Relaxed structures from a DFT study of CHOH adsorbed on Mo(321)

They can include metastable forms and reference structures, such as a clean host or a free molecule. Learned potentials proposed many of the starting structures, and made any amorphous part.

A slab (CH2Mo66O), relaxed in rev-vdW-DF2 with the first 30 atoms held:
70
Lattice="9.9571 0 0 -1.9914 11.1768 0 0 0 25" pbc="T T F"
Mo 0 0 6
Mo 7.966 1.863 6
Mo 5.974 3.726 6
Mo 3.983 5.588 6
Mo 1.991 7.451 6
Mo 0 9.314 6
Mo 2.987 0.532 6.841
Mo 0.996 2.395 6.841
Mo 8.961 4.258 6.841
Mo 6.97 6.121 6.841
Mo 4.978 7.983 6.841
Mo 2.987 9.846 6.841
Mo 5.974 1.065 7.683
Mo 3.983 2.927 7.683
Mo 1.991 4.79 7.683
Mo 0 6.653 7.683
Mo 7.966 8.516 7.683
Mo 5.974 10.379 7.683
Mo 8.961 1.597 8.525
Mo 6.97 3.46 8.525
Mo 4.978 5.322 8.525
Mo 2.987 7.185 8.525
Mo 0.996 9.048 8.525
Mo -0.996 10.911 8.525
Mo 3.983 0.266 9.366
Mo 1.991 2.129 9.366
Mo 0 3.992 9.366
Mo 7.966 5.854 9.366
Mo 5.974 7.717 9.366
Mo 3.983 9.58 9.366
Mo 6.991 0.791 10.216
Mo 4.993 2.651 10.219
Mo 3.008 4.512 10.221
Mo 1.018 6.372 10.216
Mo -0.973 8.239 10.211
Mo 6.993 10.105 10.216
Mo 7.995 3.16 11.034
Mo 0.033 1.315 11.081
Mo 6.018 5.027 11.074
Mo 4.026 6.888 11.07
Mo 2.03 8.754 11.068
Mo 0.042 10.623 11.065
Mo 3.038 1.842 11.904
Mo 1.022 3.711 11.928
Mo -0.973 5.551 11.902
Mo 7.006 7.435 11.9
Mo 5.015 9.286 11.901
Mo 3.029 11.153 11.906
Mo 7.999 0.52 12.77
Mo 6.022 2.38 12.772
Mo 4.021 4.23 12.789
Mo 2.025 6.103 12.768
Mo 0.032 7.958 12.758
Mo 7.995 9.828 12.77
Mo 0.996 1.035 13.471
Mo 6.962 4.812 13.473
Mo 4.946 6.679 13.489
Mo 2.954 8.528 13.483
Mo 0.972 10.386 13.484
Mo 8.92 2.918 13.579
Mo 3.969 1.577 14.228
Mo 1.975 3.397 14.245
Mo 7.929 7.213 14.214
Mo 5.943 9.016 14.222
Mo 3.972 10.885 14.216
Mo -0.005 5.365 14.261
C -0.014 3.479 15.408
H 0.651 2.819 16.031
O -0.494 4.562 16.31
H 8.488 4.484 16.363

A slab (CH2Mo66O), relaxed in rev-vdW-DF2 with the first 30 atoms held:
70
Lattice="9.9571 0 0 -1.9914 11.1768 0 0 0 25" pbc="T T F"
Mo 0 0 6
Mo 7.966 1.863 6
Mo 5.974 3.726 6
Mo 3.983 5.588 6
Mo 1.991 7.451 6
Mo 0 9.314 6
Mo 2.987 0.532 6.841
Mo 0.996 2.395 6.841
Mo 8.961 4.258 6.841
Mo 6.97 6.121 6.841
Mo 4.978 7.983 6.841
Mo 2.987 9.846 6.841
Mo 5.974 1.065 7.683
Mo 3.983 2.927 7.683
Mo 1.991 4.79 7.683
Mo 0 6.653 7.683
Mo 7.966 8.516 7.683
Mo 5.974 10.379 7.683
Mo 8.961 1.597 8.525
Mo 6.97 3.46 8.525
Mo 4.978 5.322 8.525
Mo 2.987 7.185 8.525
Mo 0.996 9.048 8.525
Mo -0.996 10.911 8.525
Mo 3.983 0.266 9.366
Mo 1.991 2.129 9.366
Mo 0 3.992 9.366
Mo 7.966 5.854 9.366
Mo 5.974 7.717 9.366
Mo 3.983 9.58 9.366
Mo 6.99 0.797 10.221
Mo 5.005 2.645 10.217
Mo 3.004 4.514 10.213
Mo 1.014 6.371 10.196
Mo -0.979 8.244 10.206
Mo 6.987 10.101 10.217
Mo 0.039 1.309 11.075
Mo 8.015 3.172 11.082
Mo 6.023 5.022 11.065
Mo 4.023 6.905 11.073
Mo 2.029 8.743 11.073
Mo 0.037 10.626 11.059
Mo 3.033 1.833 11.903
Mo 1.032 3.696 11.915
Mo -0.939 5.569 11.915
Mo 6.987 7.432 11.899
Mo 5.011 9.305 11.908
Mo 3.028 11.132 11.914
Mo -0.024 7.992 12.694
Mo 7.998 0.537 12.78
Mo 6.004 2.374 12.78
Mo 4.032 4.227 12.766
Mo 2.027 6.118 12.766
Mo 7.971 9.85 12.774
Mo 0.977 1.082 13.49
Mo 8.942 2.981 13.502
Mo 6.993 4.79 13.495
Mo 4.994 6.657 13.458
Mo 0.954 10.387 13.48
Mo 2.901 8.454 13.617
Mo 3.968 1.553 14.226
Mo 1.991 3.41 14.213
Mo 7.908 7.194 14.184
Mo 5.925 9.039 14.224
Mo 3.962 10.871 14.224
Mo 0.154 5.458 14.308
C 2.097 6.816 14.907
H 0.492 7.901 15.404
H 2.75 6.27 15.606
O 0.851 7.023 15.708

A slab (CH2Mo66O), relaxed in rev-vdW-DF2 with the first 30 atoms held:
70
Lattice="9.9571 0 0 -1.9914 11.1768 0 0 0 25" pbc="T T F"
Mo 0 0 6
Mo 7.966 1.863 6
Mo 5.974 3.726 6
Mo 3.983 5.588 6
Mo 1.991 7.451 6
Mo 0 9.314 6
Mo 2.987 0.532 6.841
Mo 0.996 2.395 6.841
Mo 8.961 4.258 6.841
Mo 6.97 6.121 6.841
Mo 4.978 7.983 6.841
Mo 2.987 9.846 6.841
Mo 5.974 1.065 7.683
Mo 3.983 2.927 7.683
Mo 1.991 4.79 7.683
Mo 0 6.653 7.683
Mo 7.966 8.516 7.683
Mo 5.974 10.379 7.683
Mo 8.961 1.597 8.525
Mo 6.97 3.46 8.525
Mo 4.978 5.322 8.525
Mo 2.987 7.185 8.525
Mo 0.996 9.048 8.525
Mo -0.996 10.911 8.525
Mo 3.983 0.266 9.366
Mo 1.991 2.129 9.366
Mo 0 3.992 9.366
Mo 7.966 5.854 9.366
Mo 5.974 7.717 9.366
Mo 3.983 9.58 9.366
Mo 6.992 0.794 10.216
Mo 5.001 2.656 10.22
Mo 2.999 4.514 10.223
Mo 1.014 6.38 10.212
Mo -0.977 8.255 10.208
Mo 6.991 10.11 10.217
Mo 0.045 1.307 11.068
Mo 8.008 3.169 11.073
Mo 6.003 5.028 11.06
Mo 4.019 6.891 11.07
Mo 2.028 8.752 11.073
Mo 0.043 10.624 11.068
Mo -0.995 5.593 11.838
Mo 3.017 1.85 11.915
Mo 1.013 3.725 11.918
Mo 7.008 7.44 11.897
Mo 5.01 9.294 11.901
Mo 3.02 11.158 11.904
Mo 7.985 0.523 12.768
Mo 6.003 2.377 12.77
Mo 4.023 4.24 12.779
Mo 1.989 6.088 12.783
Mo 0.01 7.958 12.768
Mo 7.987 9.836 12.767
Mo 0.962 1.076 13.486
Mo 8.964 2.951 13.468
Mo 6.99 4.83 13.462
Mo 4.942 6.679 13.472
Mo 2.948 8.529 13.483
Mo 0.968 10.4 13.484
Mo 3.983 1.559 14.235
Mo 7.965 7.162 14.229
Mo 5.937 9.025 14.211
Mo 3.967 10.874 14.222
Mo 2.021 3.395 14.317
Mo 0.005 5.375 14.306
H 2.837 5.475 15.608
C 1.078 4.581 15.912
O 2.496 4.691 16.113
H 0.652 4.088 16.799

A slab (CH2Mo66O), relaxed in rev-vdW-DF2 with the first 30 atoms held:
70
Lattice="9.9571 0 0 -1.9914 11.1768 0 0 0 25" pbc="T T F"
Mo 0 0 6
Mo 7.966 1.863 6
Mo 5.974 3.726 6
Mo 3.983 5.588 6
Mo 1.991 7.451 6
Mo 0 9.314 6
Mo 2.987 0.532 6.841
Mo 0.996 2.395 6.841
Mo 8.961 4.258 6.841
Mo 6.97 6.121 6.841
Mo 4.978 7.983 6.841
Mo 2.987 9.846 6.841
Mo 5.974 1.065 7.683
Mo 3.983 2.927 7.683
Mo 1.991 4.79 7.683
Mo 0 6.653 7.683
Mo 7.966 8.516 7.683
Mo 5.974 10.379 7.683
Mo 8.961 1.597 8.525
Mo 6.97 3.46 8.525
Mo 4.978 5.322 8.525
Mo 2.987 7.185 8.525
Mo 0.996 9.048 8.525
Mo -0.996 10.911 8.525
Mo 3.983 0.266 9.366
Mo 1.991 2.129 9.366
Mo 0 3.992 9.366
Mo 7.966 5.854 9.366
Mo 5.974 7.717 9.366
Mo 3.983 9.58 9.366
Mo 6.994 0.795 10.22
Mo 4.99 2.649 10.217
Mo 3.007 4.517 10.213
Mo 1.017 6.389 10.215
Mo -0.972 8.245 10.218
Mo 6.994 10.107 10.215
Mo 0.045 1.307 11.075
Mo 7.998 3.165 11.069
Mo 6.013 5.022 11.07
Mo 4.02 6.89 11.065
Mo 2.033 8.759 11.067
Mo 0.048 10.622 11.071
Mo 2.996 1.855 11.921
Mo 1.006 3.736 11.864
Mo -0.961 5.575 11.901
Mo 7.005 7.426 11.9
Mo 5.018 9.293 11.901
Mo 3.03 11.156 11.899
Mo 7.993 0.513 12.772
Mo 5.976 2.36 12.796
Mo 3.984 4.231 12.752
Mo 2.007 6.103 12.767
Mo 0.027 7.967 12.772
Mo 7.994 9.829 12.764
Mo 0.978 1.073 13.47
Mo 8.966 2.962 13.468
Mo 6.92 4.81 13.488
Mo 4.945 6.664 13.47
Mo 2.965 8.542 13.482
Mo 0.984 10.403 13.484
Mo -0.029 5.308 14.232
Mo 7.932 7.15 14.216
Mo 5.965 9.01 14.217
Mo 3.992 10.866 14.236
Mo 4.007 1.55 14.32
Mo 1.96 3.472 14.302
H 3.968 4.376 15.733
C 3.114 2.569 15.909
O 3.167 3.992 16.167
H 2.559 2.112 16.744

A slab (CH2Mo66O), relaxed in rev-vdW-DF2 with the first 30 atoms held:
70
Lattice="9.9571 0 0 -1.9914 11.1768 0 0 0 25" pbc="T T F"
Mo 0 0 6
Mo 7.966 1.863 6
Mo 5.974 3.726 6
Mo 3.983 5.588 6
Mo 1.991 7.451 6
Mo 0 9.314 6
Mo 2.987 0.532 6.841
Mo 0.996 2.395 6.841
Mo 8.961 4.258 6.841
Mo 6.97 6.121 6.841
Mo 4.978 7.983 6.841
Mo 2.987 9.846 6.841
Mo 5.974 1.065 7.683
Mo 3.983 2.927 7.683
Mo 1.991 4.79 7.683
Mo 0 6.653 7.683
Mo 7.966 8.516 7.683
Mo 5.974 10.379 7.683
Mo 8.961 1.597 8.525
Mo 6.97 3.46 8.525
Mo 4.978 5.322 8.525
Mo 2.987 7.185 8.525
Mo 0.996 9.048 8.525
Mo -0.996 10.911 8.525
Mo 3.983 0.266 9.366
Mo 1.991 2.129 9.366
Mo 0 3.992 9.366
Mo 7.966 5.854 9.366
Mo 5.974 7.717 9.366
Mo 3.983 9.58 9.366
Mo 6.99 0.786 10.196
Mo 5.006 2.655 10.219
Mo 3.012 4.514 10.216
Mo 1.016 6.383 10.215
Mo -0.976 8.241 10.21
Mo 6.976 10.11 10.217
Mo 0.045 1.301 11.061
Mo 8.006 3.156 11.077
Mo 6.014 5.026 11.072
Mo 4.026 6.896 11.075
Mo 2.035 8.758 11.071
Mo 0.042 10.614 11.053
Mo 3.011 1.843 11.906
Mo 1.036 3.716 11.9
Mo -0.963 5.564 11.904
Mo 7.003 7.42 11.904
Mo 5.009 9.308 11.933
Mo 3.026 11.158 11.888
Mo 8.019 9.805 12.745
Mo 8.022 0.549 12.839
Mo 5.982 2.36 12.769
Mo 4.002 4.254 12.773
Mo 2.021 6.109 12.765
Mo 0.02 7.967 12.77
Mo 0.994 1.081 13.451
Mo 8.95 2.954 13.493
Mo 6.94 4.808 13.491
Mo 4.974 6.669 13.494
Mo 2.948 8.535 13.501
Mo 0.978 10.387 13.478
Mo 3.921 1.579 14.217
Mo 1.972 3.449 14.225
Mo -0.02 5.293 14.216
Mo 7.935 7.157 14.238
Mo 5.99 9.024 14.242
Mo 3.898 10.852 14.289
C 7.933 0.093 14.973
H 6.936 1.706 15.632
H 6.776 10.866 15.591
O 6.984 0.755 15.902
